Relaxed structures from a DFT study of the reaction Si-N + HF → Si-F + H-N of one molecule with one Si-N bond in hydrogenated amorphous silicon nitride (SiN:H) with 20% H (modelled as Si44N62H26)

They can include metastable forms, forms that only their symmetry keeps from distorting, and reference structures, such as a clean host or a free molecule. Many lattices were held, and may come from another functional. Learned potentials proposed many of the starting structures, and made any amorphous part.

A cell of the film after the reaction (1 F, 27 H, 62 N and 44 Si atoms), relaxed in r2SCAN+rVV10:
134
Lattice="10.9457 0.0126 0.1342 0.0137 10.8447 -0.291 0.1327 -0.2902 11.6509" pbc="T T T"
Si 2.031 7.425 -0.068
N 9.879 9.238 -0.029
Si 4.792 0.765 0.096
N 3.494 6.442 0.238
N 4.462 4.059 0.273
N 9.426 6.466 0.293
N 6.487 6.577 0.383
N 0.888 3.246 0.462
Si 6.112 3.365 0.551
H 1.876 3.03 0.66
Si 7.931 5.68 0.778
H 7.988 0.041 0.966
Si 0.035 1.813 0.979
Si 10.124 7.904 1.049
N 1.15 0.491 1.197
N 0.922 7.59 1.238
N 4.985 8.705 1.226
Si 3.804 5.274 1.471
N 4.723 0.622 1.803
Si 5.862 7.351 1.803
H 3.204 2.653 2.006
H 1.758 4.335 2.158
N 5.835 3.229 2.342
H 9.371 8.028 2.286
Si 4.413 9.96 2.285
H 9.05 2.127 2.42
H 7.463 8.845 2.36
N 2.526 4.893 2.544
N 7.755 5.309 2.477
N 5.064 5.935 2.522
N 2.74 9.697 2.487
Si 4.427 2.144 2.61
N 10.057 2.095 2.6
Si 1.571 8.388 2.629
Si 1.425 -0.055 2.76
H 8.592 4.951 2.936
N 6.962 8.126 2.892
N 0.329 9.533 2.92
Si 6.225 4.764 3.14
N 1.233 1.243 3.817
N 2.134 7.358 3.818
N 5.166 10.061 3.858
Si 2.098 5.647 4.025
H 9.227 7.477 4.115
Si 10.453 1.477 4.188
N 3.977 1.739 4.236
Si 6.248 8.804 4.302
N 9.268 0.169 4.422
H 0.72 5.293 4.406
Si 10.279 9.592 4.392
H 4.711 7.083 4.649
H 2.545 7.876 4.594
N 9.591 8.102 4.834
N 6.273 4.652 4.892
Si 5.158 0.749 4.99
N 6.698 1.515 4.997
Si 2.374 1.831 4.97
N 5.563 7.437 5.09
F 3.236 5.722 5.206
N 2.201 3.491 5.367
N 7.322 9.52 5.414
Si 7.911 0.314 5.51
H 8.868 4.262 5.545
Si 6.779 3.153 5.688
N 0.142 9.915 5.722
N 8.454 3.38 5.824
H 3.047 3.815 5.834
N 10.7 1.918 5.877
Si 6.348 6.159 5.913
H 1.414 3.654 5.994
Si 8.438 8.312 6.099
H 3.224 9.349 6.095
H 0.38 9.104 6.284
N 2.112 0.917 6.467
N 7.916 6.713 6.501
N 4.716 0.712 6.625
Si 0.449 0.591 6.686
Si 9.376 2.361 6.832
H 5.604 8.89 6.921
Si 3.3 -0.159 7.016
H 9.927 5.194 7.002
N 8.424 0.883 7.064
H 2.949 6.504 7.205
N 6.058 3.16 7.306
N 5.594 5.913 7.428
N 8.915 9.007 7.579
Si 8.876 5.889 7.783
Si 5.236 1.778 7.916
N 5.303 8.716 7.876
H 9.886 3.034 8.015
H 1.037 5.326 7.98
Si 9.003 10.643 8.038
N 3.118 6.702 8.196
Si 6.236 4.613 8.318
N 10.596 0.445 8.385
Si 4.79 7.16 8.368
H 8.502 8.5 8.364
N 3.402 10.629 8.432
H 7.763 2.416 8.484
N 6.082 0.589 8.815
N 7.906 4.846 8.765
H 10.263 7.557 8.768
Si 5.066 10.102 8.838
Si 1.972 5.748 9.046
N 9.703 6.751 9.035
N 4.076 2.403 9.084
H 1.492 9.561 9.213
N 8.024 2.332 9.46
Si 2.948 1.226 9.593
N 1.36 1.925 9.59
N 8.346 10.55 9.708
Si 0.218 0.69 9.822
N 5.33 4.705 9.752
N 2.398 4.337 9.988
N 1.071 10.105 9.962
Si 7.168 1 10.055
Si 8.579 3.791 10.053
N 5.068 7.334 10.055
Si 4.015 3.731 10.181
N 10.341 4.197 10.19
N 1.089 6.583 10.309
Si 0.974 3.398 10.42
Si 10.395 5.956 10.423
N 5.318 9.912 10.543
Si 5.262 5.942 10.972
H 10.829 9.015 10.988
N 3.308 0.759 11.21
Si 4.609 8.527 11.205
N 2.886 8.71 11.277
Si 2.176 10.295 11.269
Si 9.141 10.391 11.26
N 10.176 0.98 11.397
N 6.241 1.544 11.426
N 7.754 3.89 11.615

A cell of the film after the reaction (1 F, 27 H, 62 N and 44 Si atoms), relaxed in r2SCAN+rVV10:
134
Lattice="11.3956 -0.1484 0.1518 -0.1483 11.091 -0.0746 0.1514 -0.0749 10.7624" pbc="T T T"
Si 4.264 3.004 0.119
N 1.542 4.765 0.127
N 7.657 5.681 0.227
N 1.594 10.521 0.319
Si 8.617 2.455 0.375
N 9.826 1.244 0.51
N 5.617 4.013 0.501
Si 3.827 7.295 0.523
N 6.05 10.261 0.456
H 2.571 10.596 0.598
Si 11.023 2.449 0.686
N 9.761 3.69 0.882
Si 6.649 6.92 0.972
N 7.224 1.733 1.099
H 3.612 5.985 1.14
N 0.723 7.43 1.07
Si 7.574 9.726 1.088
Si 0.738 9.276 1.216
N 10.562 9.875 1.292
Si 8.812 5.026 1.45
H 3.523 8.371 1.495
N 3.299 3.071 1.58
Si 1.723 3.869 1.602
N 7.625 8.141 1.697
N 0.668 2.464 1.841
H 5.254 0.151 2.125
Si 5.969 4.48 2.191
N 5.782 6.206 2.312
N 9.645 6.292 2.252
Si -0.011 6.44 2.329
N 8.126 10.758 2.406
N 7.708 4.289 2.588
N 0.65 4.862 2.558
Si 7.342 1.129 2.716
N 1.283 9.306 2.83
Si 9.798 10.332 2.769
N 5.494 0.824 2.874
Si 8.696 7.596 2.995
H 1.693 10.208 3.059
Si 0.903 1.551 3.22
Si 4.045 2.212 3.158
N 2.592 1.16 3.319
N 5.041 3.696 3.455
N 9.799 8.804 3.557
N 11.138 0.178 3.703
H 5.191 8.358 3.739
H 5.314 0.319 3.751
Si 5.829 7.024 3.866
N 0.217 7.066 3.888
Si 0.054 8.726 3.899
N 7.899 2.034 4.096
Si 0.189 4.184 4.094
H 2.741 0.678 4.211
Si 8.215 3.824 4.184
N 7.534 7.219 4.222
N 0.528 2.574 4.551
F 4.346 1.726 4.779
N 9.872 4.349 4.778
Si 5.325 4.402 5.042
N 1.48 4.93 4.995
N 4.913 6.138 5.098
H 7.862 6.806 5.093
N 7.042 4.435 5.311
Si 1.051 6.527 5.253
Si 10.988 -0.18 5.4
N 0.248 9.49 5.421
N 9.293 0.062 5.492
Si 8.003 1.213 5.647
N 2.367 7.552 5.563
H 6.981 10.16 5.619
H 1.862 4.479 5.825
N 6.887 -0.048 6.147
H 2.703 10.191 6.085
H 8.819 10.462 6.098
Si 1.769 9.062 6.237
Si 0.639 2.411 6.253
Si 3.801 6.815 6.28
H 4.88 2.562 6.373
N 4.702 3.563 6.419
Si 10.202 4.901 6.46
N 0.224 0.772 6.636
H 2.03 2.601 6.747
N 11.239 6.332 6.67
H 4.342 0.198 6.944
N 7.769 2.452 6.91
Si 7.35 4.156 6.997
N 11.067 3.521 7.106
H 9.711 9.124 7.114
N 8.753 5.12 7.329
N 4.186 8.125 7.351
N 3.507 5.56 7.465
H 5.169 8.312 7.568
N 9.292 9.847 7.705
Si 6.29 10.88 7.724
N 4.9 0.473 7.752
H 0.12 3.983 7.821
H 8.633 5.956 7.896
N 1.533 8.526 7.892
H 2.42 1.189 7.979
Si 4.522 4.27 7.981
Si 0.16 7.405 7.963
Si 10.566 0.084 8.098
H 10.223 2.303 8.07
H 1.544 4.227 8.322
H 3.126 6.021 8.295
N 6.243 4.526 8.399
H 10.386 8.042 8.42
N 9.732 1.479 8.461
Si 8.141 1.965 8.514
N 6.56 9.305 8.506
N 2.52 0.515 8.733
Si 3.09 8.42 8.691
H 8.423 7.631 8.89
Si 8.26 9.101 8.868
N 7.144 0.734 9.081
Si 4.087 0.253 9.227
N 0.33 6.307 9.243
N 3.711 3.494 9.363
N 11.192 10.629 9.44
Si 1.979 3.608 9.559
H 10.87 5.648 9.618
N 4.018 9.641 9.581
N 8.084 3.138 9.743
Si 1.341 0.477 9.912
N 2.871 7.207 9.93
N 0.991 2.235 10.027
Si 6.945 4.387 10.028
Si 5.6 9.105 9.978
N 8.653 9.792 10.386
N 4.818 1.243 10.507
Si 1.443 6.396 10.51
Si 6.463 0.744 10.685
N 5.606 7.514 10.663
Si 10.084 10.616 10.725

A cell of the film with the gas or its products, at a minimum along the reaction's path (1 F, 27 H, 62 N and 44 Si atoms), relaxed in r2SCAN+rVV10:
134
Lattice="11.3956 -0.1484 0.1518 -0.1483 11.091 -0.0746 0.1514 -0.0749 10.7624" pbc="T T T"
Si 4.268 2.985 0.045
N 1.549 4.752 0.124
N 7.628 5.656 0.244
N 1.604 10.526 0.344
Si 8.62 2.445 0.398
H 10.537 7.434 0.374
N 5.599 3.999 0.477
Si 3.849 7.27 0.537
N 6.017 10.255 0.483
H 2.61 10.501 0.507
N 9.832 1.24 0.562
Si 11.028 2.427 0.755
N 9.768 3.678 0.928
Si 6.656 6.922 0.979
N 0.608 7.429 1.008
N 7.224 1.731 1.101
H 3.606 5.958 1.145
Si 7.545 9.747 1.127
Si 0.726 9.32 1.239
N 10.556 9.913 1.343
N 3.293 3.055 1.497
Si 8.798 5.016 1.463
H 3.519 8.332 1.516
Si 1.719 3.865 1.6
N 7.606 8.149 1.725
N 0.718 2.433 1.893
Si 5.971 4.476 2.172
N 5.77 6.198 2.309
N 9.616 6.27 2.309
Si -0.045 6.422 2.339
N 0.626 4.848 2.547
N 8.074 10.777 2.456
N 7.69 4.279 2.595
H 5.059 0.098 2.764
Si 7.207 1.149 2.753
N 1.31 9.27 2.834
Si 9.769 10.373 2.829
N 5.41 1.041 2.95
Si 4.11 2.247 2.897
Si 8.677 7.602 3.02
H 1.739 10.154 3.094
Si 0.96 1.58 3.316
N 5.02 3.683 3.437
N 2.718 1.403 3.563
N 9.799 8.808 3.573
N 11.223 0.152 3.737
H 5.159 8.327 3.764
Si 5.816 7.003 3.87
N 0.238 7.063 3.873
Si 0.055 8.724 3.905
N 7.913 2.037 4.107
Si 0.155 4.183 4.098
Si 8.201 3.805 4.189
N 7.515 7.212 4.243
H 2.945 0.943 4.449
N 0.436 2.578 4.6
N 9.851 4.369 4.782
Si 5.309 4.36 5.022
N 1.478 4.909 4.969
N 4.901 6.091 5.089
H 7.84 6.779 5.105
Si 1.063 6.508 5.237
N 7.017 4.406 5.317
N 9.311 0.025 5.449
N 0.273 9.471 5.435
Si 10.868 10.892 5.356
Si 8.031 1.207 5.645
N 2.383 7.527 5.558
H 6.896 10.188 5.601
H 1.857 4.451 5.797
H 8.798 10.387 5.989
H 2.735 10.161 6.071
N 6.914 -0.023 6.177
Si 1.795 9.036 6.236
Si 0.582 2.423 6.294
N 4.644 3.426 6.337
Si 3.806 6.773 6.271
H 5.009 2.467 6.35
Si 10.185 4.921 6.457
N 11.245 6.329 6.64
N 0.207 0.769 6.673
H 1.986 2.606 6.752
N 7.816 2.449 6.917
H 4.327 0.051 6.954
Si 7.371 4.144 6.993
N 11.026 3.542 7.138
H 9.688 9.118 7.143
N 8.733 5.157 7.317
N 3.498 5.479 7.405
N 4.21 8.059 7.364
H 5.193 8.251 7.58
N 4.872 0.428 7.729
N 9.28 9.85 7.727
Si 6.289 10.887 7.742
H 0.077 4.018 7.847
Si 4.506 4.178 7.916
H 8.609 5.988 7.892
Si 0.186 7.391 7.934
N 1.562 8.509 7.887
H 2.385 1.156 7.973
Si 10.554 0.065 8.133
H 10.234 2.291 8.185
H 3.09 5.907 8.24
H 1.519 4.163 8.316
N 6.222 4.456 8.364
H 10.406 8.017 8.377
N 9.727 1.457 8.52
Si 8.139 1.961 8.534
N 6.548 9.319 8.527
N 2.497 0.499 8.74
Si 3.11 8.383 8.692
H 8.39 7.649 8.87
Si 8.249 9.115 8.9
N 7.103 0.763 9.093
Si 4.071 0.231 9.213
N 0.429 6.244 9.162
N 3.69 3.461 9.316
H 10.956 5.606 9.539
N 11.181 10.611 9.477
Si 1.962 3.577 9.558
N 4.004 9.622 9.58
N 8.109 3.148 9.753
Si 1.33 0.466 9.931
N 2.893 7.186 9.947
Si 6.939 4.37 10.018
Si 5.594 9.11 9.997
N 0.986 2.218 10.077
N 8.612 9.847 10.413
N 4.796 1.23 10.473
Si 1.468 6.372 10.484
F 9.881 7.418 10.602
Si 6.436 0.735 10.724
N 5.611 7.509 10.668
Si 10.065 10.619 10.76

A cell of the film with the gas or its products, at a minimum along the reaction's path (1 F, 27 H, 62 N and 44 Si atoms), relaxed in r2SCAN+rVV10:
134
Lattice="11.3956 -0.1484 0.1518 -0.1483 11.091 -0.0746 0.1514 -0.0749 10.7624" pbc="T T T"
Si 4.267 2.983 0.04
N 1.548 4.744 0.117
N 7.631 5.65 0.239
N 1.598 10.497 0.34
Si 8.626 2.426 0.387
N 5.602 3.994 0.474
Si 3.839 7.272 0.518
N 6.014 10.253 0.474
H 2.602 10.485 0.517
N 9.838 1.221 0.564
Si 11.034 2.409 0.75
H 9.727 7.176 0.726
N 9.768 3.661 0.925
Si 6.647 6.917 0.971
N 7.224 1.727 1.095
H 3.615 5.962 1.134
N 0.745 7.408 1.059
Si 7.541 9.749 1.115
Si 0.729 9.269 1.232
N 10.554 9.882 1.338
N 3.295 3.051 1.493
Si 8.798 4.994 1.45
H 3.525 8.344 1.492
Si 1.72 3.861 1.592
N 7.607 8.146 1.712
N 0.72 2.43 1.891
Si 5.973 4.472 2.167
N 9.645 6.332 2.181
N 5.771 6.193 2.304
Si 0.01 6.431 2.319
N 8.072 10.772 2.449
N 0.632 4.843 2.547
N 7.7 4.293 2.599
Si 7.206 1.144 2.747
H 5.057 0.094 2.756
N 1.292 9.273 2.845
Si 9.772 10.37 2.815
N 5.409 1.036 2.942
Si 4.109 2.243 2.892
Si 8.671 7.616 3.016
H 1.687 10.174 3.093
Si 0.956 1.581 3.316
N 5.027 3.677 3.432
N 2.715 1.405 3.564
N 9.783 8.813 3.58
N 11.213 0.158 3.733
H 5.181 8.324 3.765
Si 5.819 6.99 3.866
N 0.2 7.055 3.877
Si 0.041 8.72 3.908
N 7.91 2.037 4.099
Si 0.154 4.186 4.096
Si 8.201 3.803 4.19
N 7.526 7.181 4.228
H 2.944 0.941 4.447
N 0.429 2.581 4.598
N 9.847 4.382 4.771
Si 5.307 4.355 5.018
N 1.469 4.914 4.973
N 4.898 6.086 5.081
H 7.856 6.78 5.104
Si 1.048 6.512 5.238
N 7.014 4.402 5.314
N 0.259 9.47 5.437
Si 10.86 10.895 5.351
N 9.305 0.029 5.45
N 2.373 7.526 5.547
Si 8.027 1.207 5.639
H 6.892 10.192 5.594
H 1.845 4.459 5.804
H 8.798 10.398 6.002
H 2.724 10.162 6.06
N 6.906 -0.02 6.169
Si 1.786 9.037 6.229
Si 0.576 2.426 6.292
H 5 2.462 6.347
N 4.64 3.422 6.333
Si 3.799 6.772 6.261
Si 10.181 4.928 6.455
N 11.235 6.337 6.644
N 0.203 0.77 6.669
H 1.98 2.609 6.748
N 7.817 2.449 6.911
H 4.32 0.052 6.951
Si 7.368 4.141 6.99
N 11.018 3.545 7.134
H 9.696 9.116 7.143
N 8.726 5.16 7.312
N 4.206 8.062 7.345
N 3.497 5.48 7.4
H 5.19 8.251 7.562
N 4.867 0.431 7.723
N 9.279 9.85 7.718
Si 6.283 10.889 7.734
H 0.066 4.026 7.844
Si 4.501 4.176 7.912
H 8.598 5.994 7.882
Si 0.184 7.393 7.946
N 1.559 8.509 7.88
H 2.377 1.152 7.978
Si 10.555 0.062 8.13
H 10.236 2.289 8.196
H 3.099 5.912 8.238
H 1.513 4.149 8.31
N 6.22 4.45 8.361
H 10.405 8.019 8.393
N 9.727 1.454 8.523
Si 8.14 1.958 8.528
N 6.545 9.32 8.516
N 2.494 0.487 8.736
Si 3.109 8.379 8.679
H 8.383 7.648 8.845
Si 8.245 9.114 8.887
N 7.1 0.762 9.086
Si 4.068 0.226 9.208
N 0.425 6.239 9.166
N 3.688 3.457 9.312
N 11.181 10.6 9.47
Si 1.958 3.569 9.555
H 10.932 5.656 9.575
N 4.005 9.617 9.569
N 8.113 3.143 9.748
Si 1.332 0.445 9.933
N 2.899 7.172 9.919
Si 6.939 4.362 10.012
Si 5.593 9.106 9.987
N 0.989 2.202 10.074
N 8.609 9.842 10.403
N 4.794 1.227 10.469
Si 1.467 6.376 10.485
F 9.897 7.436 10.581
Si 6.432 0.733 10.717
N 5.612 7.505 10.657
Si 10.07 10.596 10.756

A cell of the film after the reaction (1 F, 27 H, 62 N and 44 Si atoms), relaxed in r2SCAN+rVV10:
134
Lattice="11.3956 -0.1484 0.1518 -0.1483 11.091 -0.0746 0.1514 -0.0749 10.7624" pbc="T T T"
Si 4.254 2.972 0.036
N 1.587 4.668 0.135
N 7.615 5.669 0.236
Si 8.559 2.479 0.403
N 1.864 0.207 0.503
N 9.777 1.308 0.483
N 5.577 4.003 0.473
Si 3.799 7.159 0.477
N 6.009 10.237 0.475
Si 10.974 2.492 0.71
N 9.717 3.716 0.932
H 11.272 7.544 0.88
Si 6.617 6.914 0.984
N 0.501 6.954 1.04
H 2.292 0.923 1.082
N 7.181 1.731 1.108
H 3.637 5.851 1.109
Si 7.532 9.741 1.124
Si 0.885 9.985 1.134
N 10.603 10.12 1.35
N 3.275 3.006 1.495
Si 8.74 5.019 1.483
H 3.437 8.206 1.461
Si 1.694 3.805 1.608
N 7.59 8.137 1.707
N 0.669 2.384 1.844
Si 5.939 4.458 2.177
N 5.761 6.182 2.322
N 9.538 6.248 2.366
N 8.05 10.778 2.447
N 7.649 4.244 2.599
N 0.607 4.724 2.627
Si 11.266 6.096 2.564
H 2.085 8.659 2.606
N 1.298 9.308 2.632
H 5.039 0.077 2.75
Si 7.176 1.141 2.757
Si 9.745 10.412 2.827
Si 4.094 2.22 2.905
N 5.388 1.014 2.967
Si 8.645 7.614 3.025
Si 0.935 1.556 3.3
N 4.988 3.668 3.437
N 2.692 1.375 3.52
N 9.799 8.816 3.49
N 11.222 0.121 3.742
H 5.105 8.313 3.741
N 0.262 7.068 3.837
Si 0.076 8.736 3.756
Si 5.787 7.002 3.872
N 7.888 2.013 4.119
Si 8.176 3.78 4.196
Si 0.144 4.12 4.17
H 2.921 0.723 4.274
N 7.476 7.271 4.261
N 0.432 2.522 4.615
N 9.834 4.332 4.802
Si 5.288 4.351 5.018
N 1.424 4.899 5.043
N 4.881 6.082 5.082
H 7.803 6.815 5.111
Si 1.013 6.515 5.241
N 6.999 4.407 5.312
N 0.281 9.43 5.342
Si 10.862 10.837 5.345
N 9.294 -0.017 5.431
N 2.366 7.507 5.529
H 6.835 10.17 5.623
Si 8.01 1.177 5.661
H 1.784 4.492 5.906
H 8.763 10.323 5.93
H 2.7 10.136 6.096
N 6.896 -0.044 6.215
Si 1.764 9.004 6.213
Si 0.57 2.373 6.31
H 4.987 2.442 6.327
N 4.634 3.404 6.328
Si 3.783 6.758 6.266
Si 10.167 4.895 6.477
N 11.186 6.341 6.645
N 0.193 0.713 6.665
H 1.965 2.576 6.774
N 7.769 2.436 6.916
H 4.297 -0.07 7.023
Si 7.346 4.13 6.989
N 11.012 3.506 7.145
H 9.652 9.062 7.138
N 8.714 5.128 7.333
N 3.498 5.464 7.394
N 4.161 8.043 7.372
H 5.142 8.227 7.602
N 9.268 9.793 7.74
N 4.831 0.319 7.799
H 2.445 1.006 7.754
Si 6.263 10.845 7.779
Si 4.496 4.16 7.901
H 8.567 5.987 7.858
N 1.513 8.464 7.861
H 11.438 3.815 8.024
Si 0.135 7.368 7.96
Si 10.528 0.026 8.113
H 10.196 2.245 8.15
H 1.576 4.29 8.279
H 3.148 5.905 8.251
N 9.671 1.41 8.449
N 6.202 4.461 8.354
Si 8.102 1.941 8.53
H 10.371 7.993 8.489
N 6.535 9.275 8.564
N 2.477 0.599 8.679
Si 3.045 8.326 8.707
Si 8.237 9.082 8.93
H 8.404 7.612 8.985
N 7.094 0.731 9.11
N 0.306 6.212 9.19
Si 3.981 0.18 9.284
N 3.689 3.449 9.3
Si 1.965 3.617 9.498
N 11.198 10.683 9.469
H 10.801 5.671 9.628
N 3.922 9.557 9.628
N 8.072 3.145 9.74
Si 1.278 0.719 9.813
N 0.831 2.382 9.931
N 2.861 7.025 9.883
Si 6.912 4.375 10.005
Si 5.537 9.08 10.016
N 8.661 9.793 10.441
N 4.779 1.22 10.477
Si 1.421 6.222 10.459
F 1.225 8.948 10.613
Si 6.405 0.723 10.726
N 5.568 7.478 10.675
Si 10.056 10.696 10.734

A cell of the film with the gas or its products, at a minimum along the reaction's path (1 F, 27 H, 62 N and 44 Si atoms), relaxed in r2SCAN+rVV10:
134
Lattice="10.9457 0.0126 0.1342 0.0137 10.8447 -0.291 0.1327 -0.2902 11.6509" pbc="T T T"
Si 2.086 7.411 -0.041
N 9.959 9.226 0.031
Si 4.803 0.757 0.079
N 3.569 6.444 0.204
N 9.414 6.52 0.247
N 4.5 4.024 0.26
N 6.527 6.554 0.381
N 0.904 3.132 0.464
Si 6.151 3.352 0.541
H 1.901 2.924 0.636
Si 7.976 5.666 0.783
H 8.01 -0.008 0.952
Si 0.099 1.637 1.01
Si 10.193 7.86 1.089
N 5.083 8.709 1.19
N 1.235 0.343 1.268
H 0.056 4.103 1.284
N 1.005 7.527 1.293
Si 3.845 5.255 1.425
N 4.698 0.591 1.789
H 1.827 4.24 1.761
Si 5.904 7.331 1.795
F 10.37 4.684 1.941
H 3.233 2.63 1.971
N 5.868 3.216 2.323
N 2.468 4.808 2.313
H 9.466 7.966 2.348
Si 4.481 9.916 2.287
H 9.137 2.133 2.411
H 7.533 8.788 2.383
N 7.759 5.307 2.476
N 5.068 5.921 2.509
N 10.128 1.961 2.591
Si 4.46 2.139 2.579
N 2.848 9.495 2.597
Si 1.558 10.632 2.563
Si 1.674 8.161 2.788
H 8.609 4.947 2.909
N 6.99 8.096 2.91
Si 6.24 4.758 3.126
N 0.478 9.374 3.083
N 1.326 1.166 3.844
Si 1.757 5.17 3.826
N 5.256 10.102 3.84
H 0.283 5.117 3.857
N 2.12 6.925 3.954
Si 10.538 1.418 4.184
N 4.032 1.816 4.22
H 9.503 7.43 4.279
Si 6.291 8.812 4.308
N 9.38 0.101 4.47
Si 10.431 9.572 4.54
H 4.74 7.099 4.577
Si 2.415 2.099 4.886
N 6.277 4.665 4.88
H 2.208 7.345 4.882
Si 5.212 0.799 4.961
N 6.771 1.53 4.973
N 2.16 3.857 4.976
N 9.729 8.104 5.008
N 5.557 7.452 5.089
H 8.914 4.267 5.431
N 7.379 9.514 5.412
Si 7.975 0.308 5.498
Si 6.81 3.176 5.676
N 10.72 1.993 5.829
N 8.469 3.451 5.832
H 1.54 3.977 5.787
N 0.366 10.007 5.811
Si 6.365 6.169 5.901
H 3.135 9.611 5.931
Si 8.465 8.32 6.142
N 2.173 1.275 6.477
N 7.93 6.723 6.508
H 0.324 9.297 6.537
N 4.777 0.779 6.597
Si 0.538 0.751 6.694
Si 9.398 2.411 6.796
H 5.409 8.881 6.837
Si 3.287 0.046 6.94
N 8.47 0.915 7.046
H 9.963 5.204 6.973
H 2.99 6.413 7.24
N 6.118 3.179 7.306
N 5.616 5.916 7.417
N 8.969 9.052 7.59
Si 8.913 5.885 7.767
N 5.262 8.722 7.83
Si 5.287 1.809 7.911
H 9.912 3.051 7.997
H 1.066 5.296 8.023
N 3.149 6.663 8.22
Si 9.035 -0.153 8.324
Si 6.278 4.627 8.313
N 10.635 0.517 8.382
Si 4.818 7.162 8.359
H 8.657 8.53 8.411
H 7.817 2.398 8.484
N 3.388 -0.152 8.647
H 10.393 7.498 8.696
N 6.113 0.594 8.796
N 7.948 4.859 8.774
Si 5.059 10.123 8.779
N 9.768 6.754 8.999
N 4.123 2.421 9.09
Si 1.999 5.73 9.086
H 1.572 9.555 9.194
N 8.055 2.324 9.467
Si 2.984 1.247 9.582
N 1.392 1.917 9.599
N 5.366 4.717 9.746
N 8.389 10.551 9.709
Si 0.267 0.661 9.822
N 1.121 10.072 9.947
N 2.421 4.321 10.037
N 5.153 7.351 10.028
Si 7.193 0.985 10.055
Si 8.609 3.787 10.056
Si 4.059 3.737 10.19
N 10.377 4.199 10.218
N 1.123 6.586 10.335
Si 0.992 3.374 10.406
Si 10.419 5.978 10.421
N 5.317 9.926 10.489
Si 5.328 5.963 10.948
H 10.909 9.011 11.051
N 3.314 0.751 11.197
Si 4.671 8.527 11.182
N 2.946 8.685 11.281
Si 2.225 10.25 11.265
Si 9.178 10.338 11.261
N 10.248 0.897 11.413
N 6.27 1.522 11.43
N 7.793 3.876 11.615

A cell of the film after the reaction (1 F, 27 H, 62 N and 44 Si atoms), relaxed in r2SCAN+rVV10:
134
Lattice="10.9457 0.0126 0.1342 0.0137 10.8447 -0.291 0.1327 -0.2902 11.6509" pbc="T T T"
Si 2.026 7.397 -0.066
N 9.895 9.221 0.009
Si 4.782 0.745 0.109
N 4.488 4.043 0.248
F 0.747 5.084 0.221
N 3.526 6.457 0.24
N 9.406 6.5 0.295
N 6.514 6.58 0.357
H 2.029 2.416 0.493
Si 6.128 3.361 0.525
N 1.099 2.877 0.602
H 7.974 10.821 0.678
Si 7.948 5.676 0.764
Si 0.038 1.539 1.095
Si 10.149 7.88 1.09
N 5.05 8.705 1.191
N 1.152 0.232 1.314
H 1.167 3.585 1.336
N 0.952 7.567 1.278
Si 3.862 5.258 1.418
N 4.738 0.559 1.823
Si 5.912 7.353 1.781
H 3.301 2.461 1.881
N 5.861 3.226 2.324
H 2.682 3.6 2.333
Si 4.461 9.892 2.31
N 2.619 4.619 2.385
H 9.435 8.024 2.353
H 7.51 8.845 2.379
H 9.097 2.15 2.461
N 7.768 5.311 2.465
N 5.096 5.944 2.498
N 10.098 2.045 2.643
Si 4.516 2.1 2.607
N 2.829 9.465 2.633
Si 1.534 10.597 2.615
Si 1.622 8.143 2.777
N 6.984 8.136 2.9
H 8.619 5.047 2.958
Si 6.244 4.769 3.129
N 0.461 9.356 3.15
H 0.234 5.036 3.464
Si 1.702 5.106 3.728
N 1.296 1.163 3.853
N 2.028 6.847 3.873
N 5.221 10.098 3.87
Si 10.51 1.433 4.224
N 4.001 1.833 4.237
H 9.461 7.471 4.303
Si 6.282 8.822 4.315
H 4.844 7.027 4.438
N 9.359 0.113 4.486
Si 10.408 9.585 4.592
H 2.508 7.187 4.707
Si 2.369 2.099 4.906
N 2.015 3.847 4.945
N 6.262 4.677 4.882
Si 5.171 0.792 4.995
N 6.73 1.528 4.993
N 9.704 8.119 5.05
N 5.548 7.443 5.061
N 7.352 9.526 5.435
Si 7.948 0.319 5.519
H 8.848 4.317 5.512
Si 6.771 3.18 5.686
H 1.377 3.963 5.74
N 8.436 3.441 5.809
N 10.694 2.014 5.856
Si 6.348 6.183 5.909
N 0.307 10.052 5.869
H 3.063 9.631 5.986
Si 8.44 8.341 6.181
N 2.139 1.306 6.506
N 7.899 6.747 6.533
N 4.73 0.784 6.624
H 0.377 9.315 6.564
Si 0.503 0.793 6.745
Si 9.361 2.434 6.813
H 5.43 8.938 6.857
Si 3.238 0.067 6.989
H 9.928 5.238 6.984
N 8.452 0.927 7.06
H 2.938 6.526 7.172
N 6.066 3.189 7.308
N 5.581 5.934 7.412
N 8.953 9.082 7.622
Si 8.88 5.909 7.793
N 5.23 8.754 7.835
Si 5.246 1.818 7.936
H 9.864 3.101 8.001
H 1.023 5.36 7.966
N 3.11 6.733 8.158
Si 6.246 4.645 8.306
Si 4.773 7.187 8.341
Si 9.028 -0.119 8.352
N 10.613 0.602 8.438
H 8.636 8.566 8.445
H 7.757 2.409 8.484
N 3.338 -0.114 8.697
N 6.082 0.598 8.804
N 7.91 4.862 8.758
H 10.331 7.518 8.752
Si 5.014 10.143 8.798
Si 1.964 5.79 9.025
N 9.7 6.774 9.042
N 4.104 2.414 9.136
H 1.489 9.622 9.199
N 8.004 2.338 9.464
Si 2.926 1.287 9.654
N 5.358 4.735 9.744
N 8.36 10.578 9.725
N 1.363 2.028 9.771
Si 0.239 0.769 9.889
N 2.441 4.392 9.943
Si 8.588 3.799 10.037
N 5.082 7.354 10.022
N 1.068 10.14 9.967
Si 7.157 0.998 10.06
Si 4.029 3.782 10.16
N 10.312 4.201 10.185
N 1.085 6.692 10.241
Si 10.402 5.97 10.437
N 5.276 9.927 10.502
Si 0.995 3.578 10.639
Si 5.296 5.975 10.945
H 10.835 8.993 11.015
Si 4.618 8.526 11.187
N 3.273 0.744 11.274
N 2.902 8.678 11.285
Si 2.17 10.223 11.289
Si 9.128 10.347 11.273
N 6.238 1.519 11.444
N 10.188 0.92 11.481
N 7.76 3.885 11.606
